Relaxed surfaces of MgCa2TeO6 (P21/c)

Miller indices refer to the conventional cell with roughly a = 5.4 Å, b = 5.5 Å, c = 9.4 Å, beta = 125.1°. A slab's termination, or an adsorbate's site, needn't be the most stable one. Unless it was free, the lattice is the bulk crystal's, which may come from another functional.

A (001) slab (8 Ca, 4 Mg, 24 O and 4 Te atoms), relaxed in r2SCAN with the first 15 atoms held:
40
Lattice="5.4304 0 0 0 5.5582 0 0 0 29.0016" pbc="T T F"
O 3.211 2.621 11.529
O 1.186 1.688 13.047
O 1.69 4.353 13.009
Mg 0.02 0 13.385
Te 2.735 2.779 13.385
O 4.285 3.87 13.723
O 3.781 1.206 13.761
O 2.26 2.937 15.241
Ca 5.392 2.509 15.308
Ca 2.804 5.288 15.328
O 0.506 0.158 15.395
O 3.911 1.091 16.912
O 4.415 3.985 16.874
Te 0.03 0 17.25
Mg 2.746 2.779 17.25
O 2.322 2.988 7.493
O 0.404 0.16 7.649
Ca 0.217 2.55 7.747
Ca 2.667 5.136 7.751
O 3.825 1.017 9.224
O 4.429 3.946 9.17
Te 5.414 0 9.522
Mg 2.76 2.738 9.458
O 1.566 4.496 9.849
O 1.009 1.605 9.869
O 4.975 5.401 11.386
Ca 2.671 0.275 11.451
Ca 0.079 3.06 11.477
O 1.075 1.57 17.639
O 1.574 4.464 17.615
O 4.988 5.412 19.12
Ca 2.665 0.23 19.248
O 3.235 2.639 19.195
Ca 0.118 3.045 19.239
O 1.272 1.638 20.788
O 1.609 4.256 20.806
Te 2.819 2.784 21.016
Mg 5.372 0.064 21.122
O 4.26 3.903 21.405
O 3.754 1.23 21.481

A (10-1) slab (8 Ca, 4 Mg, 24 O and 4 Te atoms), relaxed in r2SCAN:
40
Lattice="5.5582 0 0 0 7.7307 0 0 0 26.2631" pbc="T T F"
O 1.309 3.778 7.721
O 3.957 3.585 8.02
Ca 2.771 5.411 8.744
O 5.285 5.841 8.741
Te 5.514 3.902 8.989
Ca 2.506 2.203 9.055
O 0.146 1.924 9.386
Mg 0.098 7.657 9.387
O 1.989 7.444 9.944
O 1.484 4.2 10.232
O 4.438 4.064 10.622
O 4.509 7.469 10.907
O 2.917 1.878 11.315
Te 2.81 0.005 11.712
Ca 5.283 2.006 11.777
Mg 2.758 3.881 11.832
Ca 0.212 5.638 11.765
O 2.625 5.891 12.181
O 1.165 0.319 12.668
O 1.013 3.561 12.92
O 3.792 0.326 13.343
O 3.944 3.567 13.595
O 5.404 5.726 14.082
Mg 5.538 0.006 14.431
Ca 2.504 1.881 14.486
Ca 2.991 5.979 14.499
Te 0.03 3.881 14.551
O 0.138 2.009 14.948
O 1.73 4.148 15.356
O 1.659 7.554 15.641
O 4.263 7.418 16.031
O 4.768 4.173 16.319
O 2.925 1.963 16.877
Mg 2.877 3.961 16.877
Ca 5.285 1.683 17.208
Te 2.735 7.716 17.274
O 2.506 5.777 17.522
Ca 5.55 6.206 17.519
O 1.178 0.301 18.243
O 4.089 0.109 18.542

A (001) slab (8 Ca, 4 Mg, 24 O and 4 Te atoms), relaxed in r2SCAN:
40
Lattice="5.4304 0 0 0 5.5582 0 0 0 30.4616" pbc="T T F"
O 0.471 0.148 7.518
Ca 2.659 5.376 7.82
O 4.195 4.101 8.983
O 3.83 1.161 9.128
Te 5.396 0.039 9.324
Mg 2.78 2.791 9.603
O 1.511 4.391 9.656
O 1.155 1.49 9.828
O 4.976 5.382 11.216
Ca 2.652 0.235 11.336
Ca 0.109 3.035 11.301
O 3.254 2.608 11.484
O 1.189 1.676 12.941
O 1.672 4.323 12.89
Te 2.73 2.767 13.318
Mg 0.015 5.547 13.266
O 3.783 1.199 13.69
O 4.261 3.882 13.657
Ca 5.38 2.498 15.209
O 2.241 2.931 15.165
O 0.525 0.152 15.296
Ca 2.816 5.277 15.252
O 3.935 1.103 16.804
O 4.414 3.978 16.771
Te 0.036 5.546 17.144
Mg 2.751 2.768 17.195
O 1.577 4.455 17.521
O 1.093 1.544 17.572
O 4.942 5.388 18.977
Ca 0.114 3.014 19.126
Ca 2.656 0.256 19.16
O 3.22 2.603 19.245
O 1.611 4.27 20.633
O 1.255 1.612 20.806
Mg 5.417 0.012 20.859
Te 2.8 2.818 21.137
O 4.366 3.94 21.334
O 4.001 1.322 21.478
Ca 0.107 2.597 22.642
O 2.295 2.928 22.944

A (011) slab (24 Ca, 12 Mg, 72 O and 12 Te atoms), relaxed in r2SCAN:
120
Lattice="10.8608 0 0 5.4102 9.5214 0 0 0 28.5586" pbc="T T F"
Mg 10.967 6.242 8.024
O 1.016 0.352 8.134
O 6.38 0.473 8.274
O 12.628 3.553 8.374
Ca 7.883 8.032 8.514
Ca 13.564 8.381 8.532
Mg 2.208 1.75 8.607
O 7.825 3.242 8.561
O 12.717 6.219 8.645
Ca 10.265 2.825 8.709
O 4.277 4.823 8.711
O 9.785 5.018 8.711
O 7.16 5.955 8.753
O 10.188 7.807 8.773
Ca 5.606 2.946 8.853
O 4.872 7.854 8.898
O 3.761 0.778 9.062
O 9.311 0.818 9.11
Te 13.524 4.737 9.646
Te 8.151 4.69 9.711
Te 10.776 9.414 9.726
Te 5.404 9.432 9.757
O 11.579 1.626 10.407
Ca 5.463 6.263 10.421
O 12.321 8.51 10.473
O 6.965 8.566 10.501
O 5.782 1.495 10.714
O 3.542 3.335 10.736
O 9.204 3.442 10.814
O 6.582 4.217 10.788
O 12.007 4.515 10.835
Ca 10.832 6.467 10.937
O 8.597 6.04 11.021
O 14.094 6.08 10.958
Ca 8.109 1.371 11.091
Ca 2.883 1.202 11.306
O 9.768 8.772 11.253
O 15.238 9.019 11.332
Mg 10.914 3.083 11.882
Mg 5.343 3.069 11.981
Mg 13.63 7.816 12.003
Mg 8.048 7.744 12.059
O 6.416 6.736 12.751
Ca 8.062 4.718 12.915
Ca 13.466 4.789 12.859
O 11.937 6.882 12.876
O 7.677 0.001 13.064
O 7.629 9.468 13.136
O 4.257 1.735 13.201
O 9.689 1.833 13.214
O 1.661 2.59 13.155
O 7.054 2.612 13.201
O 10.417 4.628 13.218
O 4.873 4.562 13.325
Ca 5.309 9.224 13.442
Ca 10.807 9.2 13.443
O 9.312 7.111 13.577
O 14.723 7.122 13.62
Te 2.695 1.41 14.279
Te 8.125 1.41 14.279
Te 5.4 6.171 14.279
Te 10.83 6.171 14.279
O 6.938 5.219 14.938
O 12.349 5.23 14.982
Ca 5.491 3.117 15.117
Ca 10.854 3.141 15.116
O 5.927 7.779 15.233
O 6.562 0.987 15.344
O 11.244 7.713 15.341
O 3.729 0.23 15.404
O 9.196 0.208 15.357
O 1.133 1.085 15.358
O 3.171 2.873 15.423
O 8.574 2.819 15.495
Ca 13.599 7.623 15.644
O 9.724 5.459 15.683
Ca 8.195 7.552 15.699
O 4.384 5.605 15.808
Mg 2.752 4.597 16.5
Mg 8.031 4.525 16.555
Mg 5.457 9.272 16.578
Mg 10.747 9.258 16.677
O 6.423 3.322 17.226
Ca 2.507 1.618 17.253
O 11.893 3.569 17.306
Ca 8.141 1.448 17.467
O 13.064 6.301 17.538
Ca 10.829 5.874 17.622
O 7.567 6.261 17.6
O 9.654 7.826 17.724
O 12.457 8.899 17.745
O 10.468 1.324 17.844
O 15.079 8.124 17.771
O 7.258 9.006 17.823
O 3.835 3.775 18.057
O 9.34 3.831 18.085
Ca 5.337 6.078 18.138
O 4.672 1.193 18.151
Te 5.396 2.909 18.802
Te 10.885 2.927 18.832
Te 13.51 7.651 18.848
Te 8.137 7.604 18.913
O 6.94 2.002 19.449
O 1.629 2.042 19.497
O 5.929 4.487 19.66
Ca 16.055 9.395 19.706
O 11.473 4.534 19.785
O 3.64 6.386 19.806
O 11.876 7.323 19.848
O 6.523 7.518 19.848
Ca 11.396 9.516 19.85
O 8.944 6.122 19.914
Mg 3.182 1.069 19.951
Ca 8.097 3.96 20.027
Ca 2.917 4.309 20.044
O 13.836 9.099 19.998
O 9.033 8.788 20.185
O 9.871 2.347 20.284
O 4.374 2.468 20.425
Mg 10.694 6.099 20.535

A (010) slab (8 Ca, 4 Mg, 24 O and 4 Te atoms), relaxed in r2SCAN:
40
Lattice="5.4304 0 0 -0.0202 7.7307 0 0 0 26.5045" pbc="T T F"
O 4.273 4.261 7.638
O 1.614 3.6 8.091
Ca 2.745 5.465 8.767
O 5.013 1.927 9.014
Te 0.007 3.847 8.993
O 0.453 5.835 9.233
Mg 5.338 0.026 9.39
Ca 2.738 2.158 9.405
O 3.541 7.369 10.107
O 3.927 4.141 10.263
O 1.056 3.581 10.688
O 1.135 0.405 10.818
Ca 5.393 5.659 11.58
O 3.191 1.842 11.711
Te 2.684 7.72 11.82
Mg 2.717 3.867 11.928
O 2.238 5.869 12.015
Ca 0.05 2.02 12.115
O 4.285 7.381 12.832
O 4.41 4.196 13.078
O 1.705 0.331 13.426
O 1.58 3.515 13.672
Ca 2.755 5.885 14.39
O 4.963 2.004 14.489
Mg 0.012 0.002 14.577
Te 5.409 3.855 14.684
O 0.466 5.708 14.794
Ca 2.688 1.793 14.924
O 3.84 4.27 15.687
O 3.761 7.446 15.817
O 1.222 0.275 16.242
O 0.836 3.504 16.397
Mg 2.613 3.891 17.114
Ca 0.013 6.024 17.099
O 3.179 1.97 17.272
O 2.288 5.792 17.491
Te 2.712 7.712 17.511
Ca 0.04 1.599 17.737
O 4.319 7.465 18.414
O 1.568 0.396 18.867

A (100) slab (12 Ca, 6 Mg, 36 O and 6 Te atoms), relaxed in r2SCAN:
60
Lattice="5.5582 0 0 0 9.4358 0 0 0 28.3674" pbc="T T F"
O 1.986 8.799 8.057
Mg 0.149 9.158 8.091
O 1.022 3.678 8.355
Ca 0.243 5.887 8.56
O 4.476 7.868 8.566
Ca 2.479 1.808 8.755
O 3.909 3.489 8.869
O 2.453 6.166 8.921
O 0.067 1.273 9.092
Te 2.801 7.887 9.58
Te 5.497 3.085 9.775
O 3.057 0.216 10.333
O 5.437 4.88 10.518
O 1.174 7.71 10.649
Ca 2.942 4.749 10.7
O 1.566 2.753 10.805
O 3.822 7.229 11.107
Ca 5.239 9.426 11.106
O 4.507 2.427 11.287
Mg 5.52 6.331 11.923
Mg 2.776 1.592 12.005
O 1.711 5.417 12.668
O 1.119 0.638 12.778
Ca 0.263 3.246 13.025
Ca 2.497 7.893 12.963
O 4.357 5.09 13.094
O 3.972 0.303 13.166
O 2.607 2.981 13.51
O 0.144 7.69 13.481
Te 2.79 4.785 14.129
Te 0.011 0.028 14.239
O 5.386 1.831 14.858
O 2.923 6.558 14.886
O 1.193 4.509 15.201
Ca 3.042 1.567 15.342
O 1.578 9.158 15.273
Ca 5.276 6.355 15.404
O 3.898 4.174 15.589
O 4.49 8.831 15.699
Mg 5.555 3.221 16.362
Mg 2.741 7.917 16.445
O 1.727 2.386 17.081
Ca 2.46 4.823 17.262
O 1.043 7.02 17.26
O 4.345 2.06 17.562
Ca 0.162 0.063 17.667
O 3.953 6.538 17.718
O 2.658 9.368 17.85
O 0.278 4.597 18.034
Te 2.718 1.728 18.592
Te 0.022 6.361 18.787
O 2.846 3.54 19.276
O 5.232 8.083 19.446
O 1.13 1.324 19.499
Ca 5.258 3.005 19.612
O 1.697 6.381 19.802
Ca 3.022 8.361 19.808
O 3.801 1.135 20.012
Mg 2.928 5.09 20.276
O 4.765 5.45 20.31

A (11-3) slab (16 Ca, 8 Mg, 48 O and 8 Te atoms), relaxed in r2SCAN:
80
Lattice="7.7707 0 0 0.1666 10.9699 0 0 0 26.5006" pbc="T T F"
O 4.126 1.372 7.843
O 4.231 6.881 7.875
O 3.679 3.982 8.076
O 4.29 9.434 8.085
O 1.965 0.041 8.808
Ca 2.235 2.509 8.966
Te 3.928 0.008 9.081
Ca 5.431 2.754 9.089
Te 3.964 5.52 9.081
Ca 2.552 8.268 9.125
O 5.934 5.074 9.184
O 2.025 5.963 9.25
Ca 5.777 8.236 9.28
Mg 0.111 5.411 9.414
Mg 0.289 10.805 9.436
O 5.893 0.037 9.497
O 0.362 8.938 9.987
O 0.612 3.731 10.255
O 3.685 1.471 10.393
O 4.303 6.916 10.444
O 3.772 9.804 10.644
O 3.779 4.364 10.693
O 0.398 1.154 10.809
O 7.533 6.567 10.917
O 6.024 2.787 11.359
Ca 5.725 5.326 11.732
Ca 1.992 5.418 11.749
Te 0.111 2.736 11.839
Te 0.164 8.212 11.799
O 6.09 8.727 11.777
Ca 6.011 0.127 11.897
O 2.029 7.79 11.892
Ca 2.24 0.193 12.005
Mg 3.993 2.74 11.961
Mg 4.059 8.244 11.974
O 1.954 2.726 12.389
O 0.531 9.862 12.732
O 7.606 4.327 12.884
O 4.222 0.978 13.032
O 4.514 6.66 13.195
O 7.413 1.608 13.306
O 7.705 7.289 13.469
O 4.321 3.941 13.616
O 3.792 9.376 13.768
O 2.203 5.541 14.111
Mg 0.097 0.024 14.527
Mg 0.164 5.527 14.54
Ca 1.916 8.075 14.495
O 2.128 0.477 14.609
Ca 5.916 8.14 14.604
Te 3.992 0.055 14.701
Te 4.045 5.531 14.662
O 6.004 10.51 14.723
Ca 2.165 2.849 14.752
Ca 6.202 2.942 14.768
O 5.904 5.48 15.142
O 4.395 1.701 15.584
O 3.758 7.113 15.692
O 0.377 3.903 15.807
O 0.551 9.434 15.856
O 7.624 1.352 16.057
O 0.471 6.796 16.108
O 3.544 4.536 16.245
O 3.961 10.299 16.513
O 6.034 8.23 17.003
Mg 4.046 2.856 17.086
Mg 4.034 8.433 17.064
Ca 6.15 0.031 17.221
O 2.132 2.304 17.251
O 5.993 3.194 17.317
Ca 1.604 0 17.375
Te 0.193 2.748 17.419
Ca 6.496 5.513 17.412
Te 0.229 8.259 17.42
Ca 1.922 5.759 17.534
O 2.191 8.227 17.692
O 0.477 4.285 18.425
O 7.804 9.803 18.416
O 7.696 1.387 18.626
O 7.801 6.895 18.658

A (11-1) slab (12 Ca, 6 Mg, 36 O and 6 Te atoms), relaxed in r2SCAN with the first 20 atoms held:
60
Lattice="7.7307 0 0 0.0142 7.7706 0 0 0 25.4192" pbc="T T F"
O 5.748 7.367 11.394
O 0.4 5.56 11.496
O 3.551 5.727 11.503
O 1.876 3.256 11.615
Te 0.021 3.705 11.849
Mg 3.887 3.705 11.849
Mg 0.028 7.59 11.849
Te 3.894 7.59 11.849
O 5.898 4.154 12.082
O 4.222 1.682 12.194
O 7.373 1.849 12.201
O 2.025 0.042 12.303
Ca 1.964 1.954 13.647
Ca 1.951 5.751 13.556
O 0.364 4.007 13.719
O 4.272 7.195 13.696
Ca 5.809 1.479 13.934
O 3.515 4.01 13.886
O 7.424 7.197 13.863
Ca 5.837 5.453 14.025
O 5.682 3.68 7.431
O 0.264 1.727 7.677
O 3.572 1.924 7.715
O 1.852 7.318 7.739
Mg 7.646 3.729 7.949
Mg 3.882 7.694 7.99
Te 3.944 3.725 8.06
Te 0.039 7.688 8.095
O 5.88 0.106 8.233
O 2.037 3.949 8.278
O 4.046 5.626 8.329
O 7.545 5.797 8.329
Ca 1.93 1.94 9.615
Ca 1.978 5.848 9.694
O 0.336 0.226 9.917
O 4.296 3.412 9.877
O 3.519 0.218 9.995
O 7.413 3.407 9.961
Ca 5.819 5.508 9.986
Ca 5.831 1.627 10.127
O 5.723 3.391 15.341
O 0.443 1.559 15.399
O 3.527 1.78 15.402
O 1.899 7.035 15.469
Te 0.041 7.472 15.732
Mg 0.06 3.562 15.804
Te 3.852 3.637 15.751
Mg 3.927 7.549 15.769
O 5.911 0.193 15.925
O 7.359 5.616 16.017
O 4.24 5.495 16.109
O 2.029 3.895 16.253
Ca 1.94 1.712 17.433
Ca 2.226 6.017 17.484
O 4.218 3.292 17.629
Ca 5.983 4.908 17.65
O 0.362 7.675 17.615
Ca 5.743 1.551 17.717
O 3.531 0.05 17.76
O 7.327 3.188 17.781

A (10-2) slab (24 Ca, 12 Mg, 72 O and 12 Te atoms), relaxed in r2SCAN with the first 44 atoms held:
120
Lattice="9.459 0 0 0 11.1164 0 0 0 28.3346" pbc="T T F"
Mg 3.129 0 11.948
Mg 7.859 2.779 11.948
Mg 3.129 5.558 11.948
Mg 7.859 8.337 11.948
O 1.207 0.158 12.709
O 5.936 2.621 12.709
O 1.207 5.716 12.709
O 5.936 8.179 12.709
Ca 6.321 0.271 13.104
Ca 1.591 2.509 13.104
O 3.524 3.87 13.096
O 8.254 4.468 13.096
Ca 6.321 5.829 13.104
Ca 1.591 8.067 13.104
O 3.524 9.428 13.096
O 8.254 10.026 13.096
O 3.784 1.206 13.529
O 8.513 1.574 13.529
O 3.784 6.764 13.529
O 8.513 7.132 13.529
Te 9.423 0 14.167
Te 4.694 2.779 14.167
Te 9.423 5.558 14.167
Te 4.694 8.337 14.167
O 0.874 3.985 14.805
O 5.604 4.353 14.805
O 0.874 9.543 14.805
O 5.604 9.911 14.805
O 1.134 1.091 15.239
O 5.863 1.688 15.239
Ca 7.796 3.05 15.231
Ca 3.067 5.288 15.231
O 1.134 6.649 15.239
O 5.863 7.247 15.239
Ca 7.796 8.608 15.231
Ca 3.067 10.846 15.231
O 3.451 2.937 15.625
O 8.181 5.4 15.625
O 3.451 8.495 15.625
O 8.181 10.958 15.625
Mg 6.258 0 16.386
Mg 1.529 2.779 16.386
Mg 6.258 5.558 16.386
Mg 1.529 8.337 16.386
Mg 4.58 8.477 8.017
Mg 9.309 10.976 8.017
O 7.565 0.518 8.163
O 2.836 7.82 8.163
O 2.738 2.791 8.351
O 7.467 5.546 8.351
O 0.43 9.233 8.412
O 5.16 10.221 8.412
Ca 7.426 3.036 8.515
Ca 2.696 5.301 8.515
Ca 3.383 0.582 8.847
O 0.173 3.678 8.787
O 4.902 4.66 8.787
Ca 8.113 7.755 8.847
O 0.932 0.936 9.092
O 5.43 1.674 9.149
O 0.7 6.663 9.149
O 5.662 7.402 9.092
Te 6.353 0.089 9.631
Te 1.623 8.248 9.631
Te 1.464 2.693 9.734
Te 6.193 5.644 9.734
O 7.335 9.624 10.133
O 2.606 9.829 10.133
O 7.008 4.013 10.482
O 2.279 4.325 10.482
Ca 4.615 3.156 10.736
Ca 9.345 5.182 10.736
O 2.753 1.686 10.838
O 7.483 6.651 10.838
O 7.448 1.051 10.872
O 2.719 7.286 10.872
Ca 4.63 8.555 10.942
Ca 9.359 10.898 10.942
O 0.333 8.581 11.07
O 5.062 10.873 11.07
O 0.279 2.707 11.237
O 5.009 5.631 11.237
O 4.385 0.146 17.158
O 9.039 2.699 17.205
O 4.309 5.639 17.205
O 9.115 8.191 17.158
Ca 4.734 2.502 17.414
Ca 0.004 5.835 17.414
O 6.642 9.395 17.494
O 1.913 10.059 17.494
O 6.616 3.906 17.621
O 1.886 4.432 17.621
Ca 9.411 0.311 17.722
Ca 4.682 8.026 17.722
O 2.345 1.63 17.855
O 7.074 6.707 17.855
O 6.851 1.269 18.099
O 2.122 7.068 18.099
Te 3.119 0.019 18.605
Te 7.849 8.318 18.605
Te 7.804 2.851 18.715
Te 3.075 5.487 18.715
O 3.935 3.822 19.265
O 8.665 4.515 19.265
O 3.918 9.557 19.256
O 8.648 9.897 19.256
Ca 1.409 8.892 19.536
Ca 6.138 10.562 19.536
Ca 1.517 2.802 19.552
Ca 6.247 5.535 19.552
O 4.394 1.025 19.711
O 8.985 1.807 19.7
O 4.256 6.53 19.7
O 9.123 7.312 19.711
O 1.794 0.083 19.92
O 6.523 8.254 19.92
O 6.65 3.234 20.253
O 1.92 5.103 20.253
Mg 4.89 2.672 20.382
Mg 0.16 5.665 20.382

A (111) slab (16 Ca, 8 Mg, 48 O and 8 Te atoms), relaxed in r2SCAN with the first 32 atoms held:
80
Lattice="7.7707 0 0 -0.1948 10.9494 0 0 0 26.389" pbc="T T F"
O 1.842 8.178 11.339
Ca 5.618 5.543 11.729
Ca 1.821 5.593 11.651
O 1.933 2.183 11.805
Te 0.076 2.697 11.823
Mg 3.962 2.697 11.823
O 5.99 3.212 11.841
Te -0.021 8.172 11.823
Mg 3.864 8.172 11.823
Ca 2.11 10.8 11.918
Ca 5.907 10.75 11.996
O 5.886 8.166 12.307
O 0.198 9.801 12.819
O 4.355 1.032 13.005
O 0.522 4.17 12.975
O 3.56 6.464 12.995
O 7.544 1.611 13.384
O 0.373 7.129 13.394
O 3.411 9.423 13.414
O 3.735 3.792 13.57
O 5.818 5.427 14.082
Ca 5.797 2.843 14.393
Ca 1.823 2.793 14.471
O 5.713 10.381 14.548
O 2.195 0.461 14.584
Mg 0.069 5.421 14.566
Te 3.954 5.421 14.566
Mg -0.028 10.896 14.566
Te 3.857 10.896 14.566
Ca 2.112 8 14.738
Ca 6.086 8.05 14.66
O 2.091 5.415 15.05
O 3.755 1.365 7.749
O 4.07 6.81 7.731
O 3.643 9.434 7.944
O 3.611 3.925 8.007
Ca 5.463 2.694 8.749
O 5.782 10.944 8.669
Ca 5.406 8.345 8.857
Te 4.032 0.017 8.983
Te 3.858 5.476 8.992
O 5.817 5.039 9.094
O 1.885 5.899 9.136
Ca 2.208 8.175 9.055
Ca 2.311 2.558 9.288
Mg -0.032 5.348 9.355
Mg -0.149 10.842 9.397
O 1.848 10.923 9.435
O 7.349 9.059 10.147
O 0.445 3.691 10.208
O 4.205 1.495 10.254
O 4.19 6.931 10.287
O 3.603 4.369 10.619
O 4.117 9.794 10.552
O 7.431 1.199 10.725
O 7.52 6.51 10.89
O 4.184 7.083 15.499
O 4.467 1.445 15.664
O 7.587 3.799 15.837
O 0.331 9.225 15.77
O 7.694 1.149 16.135
O 7.514 6.662 16.102
O 4.355 4.534 16.242
O 3.488 9.902 16.181
O 2.085 2.67 16.954
Mg 4.082 2.751 16.992
Mg 3.965 8.245 17.034
Ca 1.818 0.086 17.101
Ca 1.726 5.418 17.334
O 2.048 7.694 17.253
O 5.887 8.554 17.295
Te 0.097 2.627 17.406
Te 0.075 8.117 17.397
Ca 6.298 5.248 17.532
Ca 6.241 10.899 17.64
O 5.922 2.649 17.72
O 0.29 4.16 18.445
O 0.323 9.668 18.382
O 0.373 1.279 18.64
O 7.634 6.783 18.658

A (110) slab (12 Ca, 6 Mg, 36 O and 6 Te atoms), relaxed in r2SCAN with the first 23 atoms held:
60
Lattice="7.7707 0 0 3.7808 8.6452 0 0 0 25.3504" pbc="T T F"
Ca 2.305 2.499 10.894
Ca 6.102 2.476 10.983
O 3.735 6.76 11.21
O 5.818 8.473 11.177
O 4.355 3.964 11.55
Te 3.954 8.621 11.638
Mg 7.84 8.621 11.638
O 7.544 4.633 11.725
O 6.081 0.123 12.099
O 8.164 1.837 12.065
Ca 5.797 6.121 12.292
Ca 9.593 6.098 12.382
O 3.606 1.667 12.749
O 2.195 3.923 13.228
O 7.535 7.373 13.291
Te 4.052 3.429 13.374
Mg 7.937 3.429 13.374
O 5.908 2.935 13.521
O 4.349 8.13 13.458
O 4.497 5.191 14
Ca 6.281 0.76 14.367
Ca 2.307 0.737 14.457
O 9.793 6.735 14.65
Ca 2.345 4.587 7.654
O 7.405 8.492 7.693
O 5.853 1.263 7.755
O 4.224 3.436 8.14
O 8.237 5.725 8.125
Te 4.007 1.589 8.196
O 2.029 1.949 8.232
O 3.587 6.336 8.253
Mg 7.714 1.809 8.388
Ca 9.594 7.658 8.716
Ca 5.488 7.58 8.806
O 7.421 3.376 9.372
O 7.566 0.421 9.78
Mg 3.997 5.229 9.913
Te 7.84 5.156 9.882
O 5.995 5.673 9.863
O 4.229 1.338 10.037
O 9.746 4.626 10.049
O 8.328 6.925 10.538
O 7.694 5.019 14.685
O 8.256 2.098 14.982
Mg 4.019 6.801 15.053
Te 7.897 6.886 15.108
O 3.744 2.955 15.26
O 4.387 0.13 15.446
O 6.002 7.179 15.371
Ca 5.79 4.393 15.864
Ca 2.112 4.807 16.307
Mg 4.182 1.611 16.635
O 11.463 8.595 16.689
Te 8.088 1.785 16.813
O 6.159 2.168 16.777
O 4.171 5.714 16.806
O 8.011 6.409 16.924
O 2.19 1.148 17.078
Ca 5.547 7.352 17.5
O 8.466 3.395 17.601

A (11-2) slab (12 Ca, 6 Mg, 36 O and 6 Te atoms), relaxed in r2SCAN with the first 24 atoms held:
60
Lattice="7.7707 0 0 -3.8091 8.6582 0 0 0 25.3651" pbc="T T F"
O 3.583 1.144 10.919
O -1.939 4.746 10.978
Mg 0.083 5.204 11.135
Te 3.969 5.204 11.135
O 2.106 5.662 11.292
O 0.393 0.605 11.351
O 0.536 3.303 11.828
Ca 2.305 7.861 12.135
Ca -1.668 7.92 12.207
O 6.005 1.926 12.386
O 3.749 3.75 12.373
O 4.363 6.371 12.615
Te 0.09 1.749 12.869
Mg 3.976 1.749 12.869
O -0.221 5.785 13.123
O 1.947 1.572 13.352
O 0.393 8.407 13.365
Ca 5.811 4.237 13.531
Ca 1.837 4.295 13.603
O 7.415 0.196 13.91
O -0.212 2.894 14.387
O 2.037 6.495 14.446
Te 0.174 6.953 14.603
Mg 4.059 6.953 14.603
O 2.001 3.763 7.535
Te -0.015 3.469 7.591
Mg 3.902 3.352 7.809
O 5.764 4.039 7.798
O 0.326 7.344 7.986
O 4.242 1.561 8.4
O -0.127 1.984 8.782
Ca 1.978 5.987 8.8
Ca -1.599 6.143 8.769
O 1.993 0.04 9.017
O 0.184 4.624 9.125
Te 0.084 8.628 9.356
Mg 0.042 0.034 9.498
O 3.559 4.024 9.699
O 4.122 6.626 9.787
O 1.985 8.517 9.832
Ca 1.885 2.419 10.049
Ca 5.655 2.502 10.103
O -0.278 7.104 10.545
O 4.378 2.426 14.819
O -1.691 7.373 14.811
O 4.431 5.072 15.265
Ca 2.448 0.954 15.703
Ca 6.079 0.966 15.866
O 2.12 3.693 15.999
O -0.035 5.546 15.953
Mg 0.103 3.621 16.139
O 0.581 8.059 16.093
Te 4.107 3.494 16.446
O 3.807 7.647 16.532
O 0.43 0.336 16.779
O 6.038 3.407 16.767
Ca 2.192 6.041 16.806
Ca -2.124 6.126 16.942
O 3.768 1.919 17.341
O 3.896 4.857 17.771
